Relaxed surfaces of Al2GeTe (I-42d)

Miller indices refer to the conventional cell with roughly a = 6.0 Å, c = 11.9 Å. A slab's termination, or an adsorbate's site, needn't be the most stable one. Unless it was free, the lattice is the bulk crystal's, which may come from another functional.

A (110) slab (12 Al, 6 Ge and 6 Te atoms), relaxed in r2SCAN:
24
Lattice="7.3269 0 0 -2.4419 6.908 0 0 0 25.2024" pbc="T T F"
Ge -1.154 3.278 6.901
Te 3.677 0.046 7.228
Al -0.955 5.531 7.771
Al 4.002 2.695 7.916
Al -0.001 2.82 9.059
Te 7.259 0.066 9.43
Ge 2.324 3.537 9.461
Al 2.252 5.989 9.562
Al 3.448 2.514 11.41
Ge 3.603 0.065 11.529
Te 6.03 3.497 11.484
Al -1.171 6.236 11.751
Al 2.493 6.236 13.451
Ge 7.267 0.065 13.673
Te 2.366 3.497 13.719
Al -0.216 2.514 13.793
Al -1.411 5.989 15.64
Ge 5.987 3.537 15.741
Te 3.596 0.066 15.773
Al 3.662 2.82 16.144
Al 0.339 2.695 17.287
Al 2.709 5.531 17.431
Te 0.013 0.046 17.974
Ge 2.509 3.278 18.302

A (102) slab (20 Al, 10 Ge and 10 Te atoms), relaxed in r2SCAN:
40
Lattice="5.9826 0 0 0 16.9208 0 0 0 23.0869" pbc="T T F"
Ge 3.257 6.422 6.938
Ge 3.103 10.638 6.909
Te 3.002 2.15 7.233
Te 2.949 14.806 7.221
Al 2.115 8.53 7.665
Al 1.946 4.593 7.786
Al 1.719 12.384 7.903
Al 1.632 0.006 8.009
Al 4.294 10.741 9.063
Al 4.041 6.413 9.303
Te 5.884 8.474 9.355
Ge 5.815 12.652 9.413
Al 4.593 14.766 9.394
Te 5.86 4.262 9.467
Ge 5.772 16.915 9.522
Al 4.361 1.986 9.628
Al 1.365 0.16 11.442
Al 1.668 4.23 11.543
Ge 2.895 6.36 11.491
Te 2.884 10.583 11.526
Al 1.082 12.69 11.543
Ge 2.895 2.1 11.596
Al 1.365 8.3 11.645
Te 2.884 14.798 11.561
Al 4.361 6.474 13.458
Te 5.86 4.198 13.62
Ge 5.772 8.466 13.565
Al 4.593 10.615 13.693
Ge 5.815 12.729 13.674
Te 5.884 16.907 13.732
Al 4.041 2.047 13.784
Al 4.294 14.64 14.024
Al 1.632 8.454 15.078
Al 1.719 12.997 15.184
Al 1.946 3.867 15.301
Al 2.115 16.851 15.422
Te 3.002 6.31 15.853
Te 2.949 10.575 15.866
Ge 3.257 2.038 16.149
Ge 3.103 14.743 16.178

A (101) slab (12 Al, 6 Ge and 6 Te atoms), relaxed in r2SCAN with the first 10 atoms held:
24
Lattice="5.9826 0 0 -2.9913 6.6884 0 0 0 29.4121" pbc="T T F"
Al -1.496 4.797 11.58
Te 0 2.675 12.481
Al 4.228 0.668 13.15
Te 2.991 5.35 13.819
Al 1.496 3.228 14.719
Ge 2.991 1.337 15.156
Al -1.236 6.019 15.825
Ge 0 4.012 16.494
Al 4.487 2.122 16.931
Te 0 -0.001 17.832
Te 0.134 5.343 7.076
Te 0.095 1.298 8.349
Al -1.171 3.621 8.412
Al 1.488 5.979 9.244
Ge 2.909 4.028 9.857
Al 1.741 1.926 10.387
Ge 0.037 6.658 11.147
Al 1.229 4.701 18.48
Te 2.999 2.653 19.248
Al 1.372 0.564 20.131
Ge -0.121 5.295 20.5
Al -0.854 2.985 20.935
Al 1.601 6.596 21.551
Ge 0.349 1.347 22.31

A (211) slab (16 Al, 8 Ge and 8 Te atoms), relaxed in r2SCAN with the first 13 atoms held:
32
Lattice="7.3269 0 0 -0.0006 11.1922 0 0 0 24.1515" pbc="T T F"
Al 0.105 6.987 10.18
Te 1.221 2.398 10.394
Al 6 3.267 10.946
Te -0.001 9.593 11.047
Al 4.778 10.601 11.26
Ge 6.105 5.596 11.699
Al 3.769 6.326 11.799
Ge 4.884 1.599 12.352
Al 2.548 2.19 12.792
Te 3.663 8.794 13.005
Al 1.115 9.663 13.557
Te 2.442 4.797 13.658
Al 7.221 5.804 13.871
Ge 7.184 10.49 6.955
Te 6.398 7.868 7.72
Al 5.264 0.413 8.046
Te 5.134 3.143 8.276
Al 3.984 8.151 8.701
Ge 3.463 10.452 9.143
Al 1.104 11.059 9.082
Al 2.924 4.103 9.279
Ge 2.487 6.44 9.644
Ge 1.251 0.814 14.401
Al 6.218 1.565 14.476
Ge 7.187 8.042 14.959
Al 4.786 8.474 15.619
Te 6.326 3.986 15.668
Al 2.972 1.804 15.922
Al 3.72 4.509 16.102
Te 4.938 0.024 16.385
Al 1.733 7.431 16.364
Ge 3.806 6.803 17.343
